Relaxed structures: I4/mmm VNi3(101) on I41/a BaWO4(001)

7 cells of VNi3(101) on 3 of BaWO4(001), with [10-1] along [110]; the film is strained by +0.2% and −2.4% in the plane and +1.5% along its normal. The learned potential PET-MAD placed the film on the substrate, for up to three pairs of terminations. DFT then relaxed up to 6 Å on each side of the interface, with the rest of the substrate held and the rest of the film rigid, and the same atoms of each slab alone.

The strained slab of I4/mmm VNi3(101) alone (84 Ni and 28 V atoms), relaxed in r2SCAN+rVV10:
112
Lattice="5.609 5.609 0 -11.2181 5.609 0 0 0 25.6" pbc="T T F"
Ni 0.443 2.392 6.931
Ni -5.97 3.195 6.931
Ni -1.964 4.798 6.931
Ni -8.373 5.599 6.931
Ni 2.045 6.399 6.931
Ni -4.366 7.2 6.931
Ni -6.773 9.608 6.931
Ni -1.219 0.731 7.726
Ni -3.625 3.134 7.725
Ni 0.382 4.737 7.725
Ni -6.027 5.538 7.726
Ni -2.021 7.141 7.726
Ni -8.431 7.942 7.726
Ni -4.426 9.544 7.725
V -1.322 3.034 8.376
V 2.684 4.636 8.377
V -3.725 5.438 8.377
V -10.136 6.239 8.377
V 0.281 7.04 8.376
V -6.13 7.841 8.375
V -2.123 9.444 8.376
Ni 1.006 2.958 9.262
Ni -5.404 3.759 9.262
Ni -1.397 5.361 9.261
Ni -7.807 6.163 9.262
Ni 2.609 6.964 9.262
Ni -3.801 7.766 9.261
Ni -6.205 10.169 9.261
Ni -0.672 1.281 10.047
Ni -3.075 3.685 10.047
Ni 0.931 5.287 10.047
Ni -5.479 6.089 10.047
Ni -1.473 7.691 10.047
Ni -7.883 8.492 10.047
Ni -3.877 10.095 10.046
Ni -0.743 3.612 10.824
Ni -7.154 4.414 10.824
Ni 3.263 5.215 10.824
Ni -3.147 6.016 10.824
Ni -9.557 6.817 10.824
Ni 0.859 7.619 10.824
Ni -5.551 8.42 10.824
V -2.424 1.933 11.597
V 1.583 3.535 11.597
V -4.828 4.337 11.596
V -0.821 5.939 11.597
V -7.231 6.741 11.597
V -3.225 8.343 11.596
V -5.629 10.747 11.596
Ni -0.096 1.855 12.405
Ni -2.5 4.259 12.405
Ni -8.91 5.06 12.405
Ni 1.506 5.862 12.405
Ni -4.904 6.663 12.405
Ni -0.897 8.266 12.405
Ni -7.308 9.067 12.405
Ni -4.171 2.588 13.201
Ni -0.164 4.191 13.201
Ni -6.575 4.992 13.201
Ni 3.842 5.793 13.201
Ni -2.568 6.595 13.201
Ni -8.979 7.396 13.201
Ni -4.972 8.999 13.201
Ni -1.833 2.521 13.982
Ni 2.173 4.124 13.982
Ni -4.237 4.925 13.982
Ni -10.648 5.726 13.982
Ni -0.231 6.528 13.982
Ni -6.641 7.329 13.982
Ni -2.635 8.931 13.982
V 0.498 2.45 14.751
V -5.913 3.251 14.751
V -1.906 4.853 14.751
V -8.316 5.655 14.751
V 2.1 6.456 14.751
V -4.31 7.257 14.751
V -6.714 9.661 14.751
Ni -1.182 0.768 15.558
Ni -3.585 3.172 15.558
Ni 0.421 4.775 15.558
Ni -5.989 5.576 15.558
Ni -1.983 7.179 15.558
Ni -8.393 7.98 15.558
Ni -4.387 9.582 15.558
Ni -1.263 3.093 16.351
Ni -7.673 3.894 16.351
Ni 2.743 4.696 16.351
Ni -3.667 5.497 16.351
Ni -10.077 6.298 16.351
Ni 0.339 7.099 16.351
Ni -6.071 7.901 16.351
Ni 1.082 3.034 17.163
Ni -5.328 3.836 17.163
Ni -1.322 5.438 17.163
Ni -7.732 6.239 17.163
Ni 2.685 7.041 17.163
Ni -3.725 7.842 17.163
Ni -6.129 10.246 17.163
V -0.609 1.343 17.895
V -3.013 3.747 17.895
V 0.994 5.35 17.895
V -5.417 6.151 17.895
V -1.41 7.753 17.895
V -7.821 8.555 17.895
V -3.814 10.157 17.895
Ni -0.727 3.628 18.632
Ni -7.138 4.429 18.632
Ni 3.279 5.23 18.632
Ni -3.131 6.032 18.632
Ni -9.542 6.833 18.632
Ni 0.875 7.634 18.632
Ni -5.535 8.435 18.632
